Relaxed point defects in VAlOs2 (Fm-3m)

Each is one defect in a periodic cell, named by the atoms that it adds and removes. Nearby atoms may have rearranged, and its site needn't be the most stable one. Unless it was free, the lattice is the bulk crystal's, which may come from another functional.

One interstitial H atom (Al4HOs8V4), relaxed in r2SCAN with the lattice free:
17
Lattice="0.0068 0 -6.019 6.037 0 -0.0068 0 -6.0125 0" pbc="T T T"
Al 0.015 -3.01 -5.976
V 3.046 -3.01 -5.978
Al 3.109 -0.003 -5.943
V 5.948 -0.003 -5.916
Os 1.525 -4.509 -4.48
Os 4.547 -4.506 -4.464
Os 1.525 -1.51 -4.48
Os 4.547 -1.513 -4.464
V 0.017 -3.01 -2.979
Al 3.04 -3.01 -2.982
Al 0.018 -0.003 -2.971
V 3.051 -0.003 -2.994
Os 1.525 -4.467 -1.482
Os 4.542 -4.509 -1.468
Os 1.525 -1.552 -1.482
Os 4.542 -1.51 -1.468
H 1.473 -0.003 -0.761
